Relaxed structures from a DFT study of gaseous Co(allyl)(CO)3; name: (allyl)tricarbonylcobalt

They can include metastable forms and fragments. An ion may have rearranged or come apart. Learned potentials proposed many of the starting structures.

The cation of Co(allyl)(CO)3 (6 C, 1 Co, 5 H and 3 O atoms, charge +1, doublet), relaxed in ωB97X-D3(BJ):
15
pbc="F F F"
Co -0.31 -0.051 -0.447
C -0.558 0.182 1.6
C 0.807 0.011 1.314
C 1.193 -1.093 0.536
H -1.187 -0.703 1.768
H -0.919 1.112 2.049
H 1.496 0.854 1.437
H 0.654 -2.044 0.648
H 2.211 -1.169 0.146
C -2.086 0.497 -0.725
O -3.151 0.829 -0.874
C 0.535 1.649 -1.09
O 1.031 2.604 -1.416
C 0.032 -1.039 -2.009
O 0.252 -1.637 -2.936

The anion of Co(allyl)(CO)3 (6 C, 1 Co, 5 H and 3 O atoms, charge -1, doublet), relaxed in ωB97X-D3(BJ):
15
pbc="F F F"
Co 0.13 0.858 -0.263
C -0.602 -1.003 -0.855
C -0.627 -1.222 0.57
C 0.423 -1.602 1.376
H -1.579 -0.976 -1.353
H 0.161 -1.551 -1.424
H -1.581 -1.009 1.073
H 1.405 -1.837 0.953
H 0.315 -1.644 2.464
C -0.438 1.689 -1.741
O -0.859 2.1 -2.738
C 1.909 0.849 -0.384
O 3.056 0.947 -0.511
C -0.625 1.846 1.021
O -1.09 2.555 1.813
